Relaxed surfaces of YCu4Ag (F-43m)

Miller indices refer to the conventional cell with roughly a = 7.1 Å. A slab's termination, or an adsorbate's site, needn't be the most stable one. Unless it was free, the lattice is the bulk crystal's, which may come from another functional.

A (111) slab (2 Ag, 8 Cu and 2 Y atoms), relaxed in r2SCAN with the first 6 atoms held:
12
Lattice="5.0122 0 0 -2.5061 4.3407 0 0 0 21.9454" pbc="T T F"
Cu 0 1.429 6.5
Cu -1.269 3.626 6.5
Cu 1.269 3.626 6.5
Ag 2.506 1.447 7.93
Cu 0 2.894 8.427
Y 0 0 8.953
Cu 2.506 0.002 10.496
Cu 1.254 2.17 10.496
Cu 3.758 2.17 10.496
Ag 0 0 11.973
Cu 2.506 1.447 12.464
Y 0 2.894 12.994

A (111) slab (2 Ag, 8 Cu and 2 Y atoms), relaxed in r2SCAN with the first 6 atoms held:
12
Lattice="5.0122 0 0 -2.5061 4.3407 0 0 0 21.9454" pbc="T T F"
Y 0 2.894 6.459
Cu 2.506 1.447 6.978
Ag 0 0 7.473
Cu 2.506 0.014 8.953
Cu 1.265 2.164 8.953
Cu 3.747 2.164 8.953
Y 0 0 10.482
Cu 0 2.894 11.002
Ag 2.506 1.447 11.739
Cu 0 1.431 12.952
Cu -1.267 3.625 12.952
Cu 1.267 3.625 12.952

A (111) slab with S added as an adsorbate (2 Ag, 8 Cu, 1 S and 2 Y atoms), relaxed in r2SCAN with the first 6 atoms held:
13
Lattice="5.0122 0 0 -2.5061 4.3407 0 0 0 21.9454" pbc="T T F"
Cu 0 1.429 6.5
Cu -1.269 3.626 6.5
Cu 1.269 3.626 6.5
Ag 2.506 1.447 7.93
Cu 0 2.894 8.427
Y 0 0 8.953
Cu 1.255 2.178 10.487
Cu 0.008 4.339 10.487
Cu -1.237 2.179 10.554
Ag 2.457 4.312 11.908
Cu 2.525 1.458 12.453
Y -0.027 2.878 13.186
S 1.299 0.75 14.201
